Relaxed point defects in Mg3Ta2Al18 (Fd-3m)

Each is one defect in a periodic cell, named by the atoms that it adds and removes. Nearby atoms may have rearranged, and its site needn't be the most stable one. Unless it was free, the lattice is the bulk crystal's, which may come from another functional.

One Mg vacancy (Al72Mg11Ta8), relaxed in r2SCAN:
91
Lattice="-7.3614 -7.3614 0 7.3614 -7.3614 0 0 0 14.7229" pbc="T T T"
Ta 0.002 -7.36 -0.001
Mg -7.317 -7.317 0.047
Mg -3.725 -3.725 0.047
Ta 3.679 -3.682 -0.001
Al -1.84 -9.202 0.249
Al -1.081 -11.914 0.877
Al 0.872 -9.961 0.877
Al -4.553 -8.442 0.877
Al -2.6 -6.489 0.877
Al 4.555 -8.236 1.083
Al -0.874 -2.807 1.083
Al 1.84 -7.61 1.84
Al -0.249 -5.521 1.84
Al 3.93 -5.521 1.84
Al 1.84 -3.432 1.84
Al -2.807 -10.168 2.598
Al -0.874 -8.236 2.598
Al 2.809 -9.961 2.803
Al 6.281 -6.489 2.803
Al -2.6 -4.553 2.803
Al 0.872 -1.081 2.803
Al -1.84 -1.84 3.431
Mg 0.044 -11.086 3.634
Mg -3.725 -7.317 3.634
Ta 3.679 -7.36 3.682
Ta 0.002 -3.682 3.682
Al 1.84 -5.521 3.935
Al 1.079 -8.238 4.551
Al -0.876 -6.283 4.551
Al 4.557 -4.759 4.551
Al 2.602 -2.805 4.551
Al -6.487 -6.487 4.762
Al -4.555 -4.555 4.762
Mg -1.84 -9.202 5.466
Al 3.428 -9.208 5.517
Al 5.527 -7.109 5.517
Al -1.846 -3.933 5.517
Al 0.253 -1.835 5.517
Al 2.808 -6.489 6.282
Al 0.873 -4.554 6.282
Al -0.871 -12.119 6.482
Al 1.077 -10.171 6.482
Al -4.757 -8.232 6.482
Al -2.81 -6.285 6.482
Al -5.521 -5.521 7.114
Mg -3.677 -11.039 7.356
Mg -0.003 -7.365 7.356
Ta -3.68 -3.68 7.364
Ta 0 0 7.364
Al -1.84 -1.84 7.615
Al 2.81 -8.439 8.236
Al 4.758 -6.491 8.236
Al -1.077 -4.551 8.236
Al 0.871 -2.603 8.236
Al -0.874 -10.168 8.436
Al -2.807 -8.235 8.436
Al -0.255 -12.883 9.202
Al 1.84 -10.787 9.202
Al -5.521 -7.616 9.202
Al -3.426 -5.521 9.202
Mg 1.84 -5.521 9.202
Al -2.807 -2.807 9.967
Al -0.874 -0.874 9.967
Al -2.603 -11.913 10.167
Al -4.551 -9.965 10.167
Al 0.871 -8.439 10.167
Al -1.077 -6.491 10.167
Al -1.84 -9.202 10.789
Ta 0 -11.042 11.04
Ta -3.68 -7.362 11.04
Mg 3.684 -7.365 11.047
Mg -0.003 -3.677 11.047
Al -5.521 -5.521 11.289
Al -0.871 -13.646 11.922
Al 2.604 -10.171 11.922
Al -6.285 -8.232 11.922
Al -2.81 -4.757 11.922
Al 0.873 -6.489 12.122
Al 2.808 -4.554 12.122
Al -1.835 -11.295 12.887
Al -3.933 -9.196 12.887
Al 0.253 -9.208 12.887
Al -1.846 -7.109 12.887
Mg -1.84 -1.84 12.937
Al 0.875 -11.917 13.641
Al -4.555 -6.487 13.641
Al 2.602 -8.238 13.853
Al 4.557 -6.283 13.853
Al -0.876 -4.759 13.853
Al 1.079 -2.805 13.853
Al 1.84 -5.521 14.468

One Ta vacancy (Al72Mg12Ta7), relaxed in r2SCAN:
91
Lattice="-7.3614 -7.3614 0 7.3614 -7.3614 0 0 0 14.7229" pbc="T T T"
Ta 0 -7.361 0
Mg -3.681 -3.681 0
Ta 3.681 -3.681 0
Mg 0 0 0
Al -1.837 -9.198 0.25
Al -1.074 -11.914 0.871
Al 0.881 -9.965 0.883
Al -4.553 -8.435 0.871
Al -2.604 -6.48 0.883
Al 4.552 -8.241 1.099
Al -0.88 -2.81 1.099
Al 1.848 -7.604 1.848
Al -0.243 -5.514 1.848
Al 3.926 -5.537 1.829
Al 1.824 -3.435 1.829
Mg -5.527 -5.527 1.889
Al -2.81 -10.172 2.6
Al -0.866 -8.228 2.609
Al 2.833 -9.943 2.823
Al 6.282 -6.484 2.821
Al -2.581 -4.528 2.823
Al 0.878 -1.079 2.821
Al -1.793 -1.793 3.491
Mg 0.006 -11.018 3.675
Mg -3.657 -7.356 3.675
Ta 3.698 -7.346 3.701
Ta 0.015 -3.664 3.701
Al 1.835 -5.526 3.928
Al 1.096 -8.231 4.559
Al -0.869 -6.266 4.559
Al 4.573 -4.785 4.564
Al 2.576 -2.788 4.564
Al -6.484 -6.484 4.764
Al -4.548 -4.548 4.801
Mg -1.873 -9.234 5.545
Al 3.486 -9.162 5.564
Al 5.632 -7.132 5.629
Al -1.801 -3.876 5.564
Al 0.23 -1.729 5.629
Al 2.815 -6.494 6.284
Al 0.867 -4.547 6.284
Al -0.858 -12.118 6.497
Al 1.101 -10.174 6.483
Al -4.757 -8.22 6.497
Al -2.813 -6.261 6.483
Al -5.612 -5.612 7.134
Mg 0 -7.361 7.361
Ta -3.681 -3.681 7.361
Mg 3.681 -3.681 7.361
Al -1.749 -1.749 7.589
Al 2.813 -8.462 8.24
Al 4.757 -6.503 8.226
Al -1.101 -4.549 8.24
Al 0.858 -2.605 8.226
Al -0.867 -10.176 8.439
Al -2.815 -8.228 8.439
Al -0.23 -12.994 9.094
Al -5.632 -7.591 9.094
Al 1.801 -10.847 9.159
Al -3.486 -5.561 9.159
Mg 1.873 -5.489 9.178
Al -2.814 -2.814 9.921
Al -0.878 -0.878 9.959
Al -2.576 -11.935 10.159
Al -4.573 -9.938 10.159
Al 0.869 -8.457 10.164
Al -1.096 -6.492 10.164
Al -1.835 -9.197 10.795
Ta -0.015 -11.059 11.022
Ta -3.698 -7.377 11.022
Mg 3.657 -7.367 11.048
Mg -0.006 -3.705 11.048
Al -5.569 -5.569 11.232
Al -0.878 -13.644 11.901
Al 2.581 -10.195 11.899
Al -6.282 -8.239 11.901
Al -2.833 -4.78 11.899
Al 0.866 -6.495 12.114
Al 2.81 -4.551 12.123
Mg -1.834 -1.834 12.834
Al -1.824 -11.288 12.894
Al -3.926 -9.186 12.894
Al 0.243 -9.209 12.875
Al -1.848 -7.118 12.875
Al 0.88 -11.913 13.624
Al -4.552 -6.482 13.624
Al 2.604 -8.243 13.84
Al -0.881 -4.758 13.84
Al 4.553 -6.287 13.852
Al 1.074 -2.809 13.852
Al 1.837 -5.524 14.473

One Al vacancy (Al71Mg12Ta8), relaxed in r2SCAN:
91
Lattice="-7.3614 -7.3614 0 7.3614 -7.3614 0 0 0 14.7229" pbc="T T T"
Ta -3.673 -11.034 0.008
Ta 0.009 -7.353 -0.001
Mg -3.681 -3.681 0.003
Al -1.832 -9.194 0.257
Al -1.069 -11.913 0.883
Al 0.88 -9.951 0.881
Al -4.552 -8.43 0.883
Al -2.59 -6.481 0.881
Al 4.562 -8.227 1.082
Al -0.865 -2.8 1.082
Al 1.852 -7.598 1.843
Al -0.237 -5.51 1.843
Al 3.94 -5.527 1.832
Al 1.835 -3.422 1.832
Mg -5.537 -5.537 1.905
Al -2.798 -10.16 2.611
Al -0.87 -8.232 2.604
Al 2.824 -9.942 2.798
Al 6.297 -6.519 2.769
Al -2.581 -4.537 2.798
Al 0.842 -1.064 2.769
Al -1.831 -1.831 3.444
Mg 0.018 -11.029 3.677
Mg -3.667 -7.343 3.677
Ta 3.691 -7.348 3.687
Ta 0.013 -3.671 3.687
Al 1.853 -5.508 3.945
Al 4.605 -4.764 4.544
Al 2.597 -2.757 4.544
Al 1.081 -8.228 4.557
Al -0.866 -6.28 4.557
Al -4.566 -4.566 4.694
Mg -1.85 -9.212 5.516
Al 3.429 -9.208 5.515
Al 5.583 -7.132 5.512
Al -1.847 -3.933 5.515
Al 0.229 -1.778 5.512
Al 2.822 -6.486 6.282
Al 0.875 -4.54 6.282
Al -0.838 -12.184 6.484
Al 1.076 -10.206 6.452
Al -4.822 -8.2 6.484
Al -2.845 -6.286 6.452
Al -5.575 -5.575 6.983
Ta -3.703 -3.703 7.345
Mg -0.009 -7.37 7.354
Mg 3.679 -3.682 7.356
Ta -0.04 -0.04 7.443
Al -1.868 -1.868 7.621
Al 2.789 -8.456 8.229
Al 4.748 -6.503 8.25
Al -1.094 -4.573 8.229
Al 0.858 -2.614 8.25
Al -0.887 -10.189 8.423
Al -2.828 -8.248 8.423
Al -0.254 -12.895 9.223
Al 1.816 -10.816 9.178
Al -5.533 -7.615 9.223
Al -3.454 -5.546 9.178
Mg 1.838 -5.523 9.185
Al -2.832 -2.832 9.955
Al -0.893 -0.893 9.99
Al -2.605 -11.919 10.177
Al -4.557 -9.966 10.177
Al 0.87 -8.448 10.16
Al -1.087 -6.492 10.16
Al -1.838 -9.2 10.781
Ta -0.003 -11.044 11.047
Ta -3.682 -7.365 11.047
Mg 3.672 -7.364 11.04
Mg -0.003 -3.69 11.04
Al -5.524 -5.524 11.305
Al -0.878 -13.648 11.932
Al 2.597 -10.17 11.909
Al -6.287 -8.239 11.932
Al -2.809 -4.765 11.909
Al 0.874 -6.487 12.117
Al 2.808 -4.553 12.129
Al -1.833 -11.293 12.893
Al -3.931 -9.195 12.893
Al 0.256 -9.201 12.884
Al -1.84 -7.105 12.884
Mg -1.843 -1.843 12.862
Al 0.88 -11.913 13.655
Al -4.551 -6.482 13.655
Al 2.608 -8.226 13.842
Al 4.544 -6.279 13.841
Al -0.865 -4.754 13.842
Al 1.082 -2.818 13.841
Al 1.847 -5.515 14.476
Mg -0.003 -0.003 14.69
